Relaxed structures from a DFT study of these cases:
- Al in place of one Sc atom 0.2 Å below the Al/Sc-terminated Al3Sc(111) surface
- Al in place of one Sc atom 2.6 Å below the Al/Sc-terminated Al3Sc(111) surface
- Al in place of one Sc atom 4.9 Å below the Al/Sc-terminated Al3Sc(111) surface

They can include metastable forms, forms that only their symmetry keeps from distorting, and reference structures, such as a clean host or a free molecule. Many lattices were held, and may come from another functional. Learned potentials proposed many of the starting structures, and made any amorphous part.

A slab (55 Al and 17 Sc atoms), relaxed in rev-vdW-DF2 with the first 24 atoms held:
72
Lattice="10.0212 0 0 -5.0106 8.6786 0 0 0 25.3" pbc="T T F"
Sc 3.34 0 5.5
Al 8.351 0 5.5
Al 0.835 1.446 5.5
Al 5.846 1.446 5.5
Sc -1.67 2.893 5.5
Al 3.34 2.893 5.5
Al 0.835 4.339 5.5
Al 5.846 4.339 5.5
Al -1.67 5.786 5.5
Sc 3.34 5.786 5.5
Al -4.176 7.232 5.5
Al 0.835 7.232 5.5
Al 1.67 0 7.862
Sc 6.681 0 7.862
Al -0.835 1.446 7.862
Al 4.176 1.446 7.862
Sc 1.67 2.893 7.862
Al 6.681 2.893 7.862
Al -0.835 4.339 7.862
Al 4.175 4.339 7.862
Sc -3.34 5.786 7.862
Al 1.67 5.786 7.862
Al -0.835 7.232 7.862
Al 4.175 7.232 7.862
Sc 0.002 0 10.236
Al 5.018 0.001 10.242
Al 7.517 1.448 10.237
Al 2.504 1.453 10.242
Al 0.005 2.893 10.236
Al -2.506 4.339 10.24
Al 2.507 4.341 10.237
Sc 0 5.787 10.236
Al 5.012 5.785 10.24
Al -2.504 7.233 10.238
Al 2.503 7.236 10.236
Sc 5.011 2.893 10.258
Sc 3.342 0.002 12.618
Al 0.83 1.437 12.608
Al 5.845 1.444 12.623
Al 3.338 2.891 12.622
Sc 8.346 2.894 12.62
Al 0.835 4.337 12.595
Al 5.84 4.328 12.641
Al -1.662 5.782 12.603
Sc 3.345 5.781 12.62
Al 0.831 7.223 12.608
Al 5.839 7.236 12.604
Al 3.34 8.677 12.595
Sc 1.622 2.891 14.932
Sc -3.309 5.838 14.928
Sc 1.694 8.635 14.932
Al 1.703 0.016 15.009
Al 9.161 1.456 15.008
Al -0.857 4.333 15.012
Al 1.694 5.768 15.009
Al 4.182 7.208 15.011
Al -0.835 7.267 15.009
Al 4.184 1.461 15.095
Al 6.674 2.894 15.105
Al 4.182 4.333 15.104
Sc -0.001 0.003 17.301
Sc 0.005 5.786 17.301
Al 5.016 0.023 17.416
Al 2.523 1.462 17.416
Al -2.501 4.331 17.433
Al 5.004 5.784 17.433
Al 7.501 1.46 17.459
Al -0.04 2.896 17.502
Al 2.526 4.332 17.46
Al 2.53 7.198 17.502
Al -2.48 7.274 17.542
Al 5.024 2.915 17.607

A slab (55 Al and 17 Sc atoms), relaxed in rev-vdW-DF2 with the first 24 atoms held:
72
Lattice="10.0212 0 0 -5.0106 8.6786 0 0 0 25.3" pbc="T T F"
Sc 3.34 0 5.5
Al 8.351 0 5.5
Al 0.835 1.446 5.5
Al 5.846 1.446 5.5
Sc -1.67 2.893 5.5
Al 3.34 2.893 5.5
Al 0.835 4.339 5.5
Al 5.846 4.339 5.5
Al -1.67 5.786 5.5
Sc 3.34 5.786 5.5
Al -4.176 7.232 5.5
Al 0.835 7.232 5.5
Al 1.67 0 7.862
Sc 6.681 0 7.862
Al -0.835 1.446 7.862
Al 4.176 1.446 7.862
Sc 1.67 2.893 7.862
Al 6.681 2.893 7.862
Al -0.835 4.339 7.862
Al 4.175 4.339 7.862
Sc -3.34 5.786 7.862
Al 1.67 5.786 7.862
Al -0.835 7.232 7.862
Al 4.175 7.232 7.862
Sc 0.001 0.005 10.235
Al 7.514 1.449 10.233
Al 2.5 1.452 10.238
Al 0.006 2.898 10.236
Sc 5.008 2.888 10.236
Al -2.508 4.346 10.248
Al 2.509 4.339 10.232
Sc 0.004 5.789 10.235
Al 5.018 5.787 10.248
Al -2.506 7.23 10.247
Al 2.507 7.24 10.236
Al 0.008 8.677 10.238
Sc 3.358 0.032 12.601
Al 0.837 1.436 12.614
Al 5.852 1.456 12.609
Sc -1.656 2.868 12.605
Al 3.345 2.904 12.609
Al 0.824 4.336 12.604
Sc 3.311 5.786 12.605
Al 0.824 7.23 12.615
Al 3.343 8.668 12.604
Al 5.857 4.359 12.665
Al -1.701 5.786 12.657
Al -4.161 7.206 12.657
Sc 6.679 -0.001 14.941
Sc 1.67 2.891 14.94
Al 4.15 1.404 15.023
Al 9.162 1.484 15.012
Al 6.691 2.913 15.005
Al -0.881 4.342 15.009
Al 4.188 4.359 15.005
Al 1.713 5.784 15.012
Al -0.866 7.236 15.001
Al 4.2 7.194 15.009
Al -3.323 8.654 15.001
Al 6.679 5.784 15.129
Sc -0.014 0.029 17.298
Sc 4.986 2.851 17.302
Sc 0.032 5.789 17.298
Al 2.498 1.437 17.483
Al 7.505 1.457 17.511
Al -0.011 2.903 17.484
Al 2.519 4.335 17.511
Al 7.512 4.326 17.472
Al 5 5.777 17.472
Al -2.501 7.241 17.525
Al 2.518 7.228 17.484
Al -0.005 8.668 17.484

A slab (55 Al and 17 Sc atoms), relaxed in rev-vdW-DF2 with the first 24 atoms held:
72
Lattice="10.0212 0 0 -5.0106 8.6786 0 0 0 25.3" pbc="T T F"
Sc 3.34 0 5.5
Al 8.351 0 5.5
Al 0.835 1.446 5.5
Al 5.846 1.446 5.5
Sc -1.67 2.893 5.5
Al 3.34 2.893 5.5
Al 0.835 4.339 5.5
Al 5.846 4.339 5.5
Al -1.67 5.786 5.5
Sc 3.34 5.786 5.5
Al -4.176 7.232 5.5
Al 0.835 7.232 5.5
Al 1.67 0 7.862
Sc 6.681 0 7.862
Al -0.835 1.446 7.862
Al 4.176 1.446 7.862
Sc 1.67 2.893 7.862
Al 6.681 2.893 7.862
Al -0.835 4.339 7.862
Al 4.175 4.339 7.862
Sc -3.34 5.786 7.862
Al 1.67 5.786 7.862
Al -0.835 7.232 7.862
Al 4.175 7.232 7.862
Sc 9.989 0.001 10.225
Al 7.505 1.452 10.244
Al 0.004 2.881 10.246
Sc 5.027 2.922 10.225
Al 2.516 4.332 10.245
Al -2.499 4.351 10.246
Sc 0.017 5.758 10.225
Al 5.017 5.797 10.245
Al 2.493 7.23 10.245
Al 4.982 0 10.28
Al 2.52 1.421 10.28
Al -2.492 7.255 10.279
Al 0.868 1.421 12.615
Al 5.814 1.429 12.608
Al 3.341 2.857 12.608
Sc 8.35 2.892 12.623
Al 0.832 4.336 12.609
Al 5.842 4.334 12.615
Al -1.666 5.816 12.613
Sc 3.34 5.785 12.623
Al 0.796 7.247 12.615
Al -4.152 7.251 12.613
Al 3.339 8.674 12.608
Al -1.672 8.676 12.705
Sc 6.706 0 14.969
Al 4.16 1.419 15.015
Al -0.844 1.475 15.024
Sc 1.658 2.914 14.969
Al 6.706 2.883 15.015
Al -0.861 4.316 15.024
Al 4.155 4.356 15.015
Al 1.7 5.792 15.024
Sc 6.66 5.75 14.957
Al 4.168 7.198 15.025
Al -0.855 7.25 15.004
Al -3.314 8.67 15.004
Sc 5.014 2.898 17.304
Sc 0.003 5.778 17.308
Sc 5.003 8.677 17.308
Al 2.512 1.434 17.483
Al 7.527 1.472 17.538
Al -0.024 2.884 17.506
Al -2.483 4.32 17.492
Al 2.522 4.362 17.538
Al 4.983 5.796 17.492
Al -2.502 7.238 17.521
Al 2.511 7.206 17.507
Al -0.013 8.677 17.482
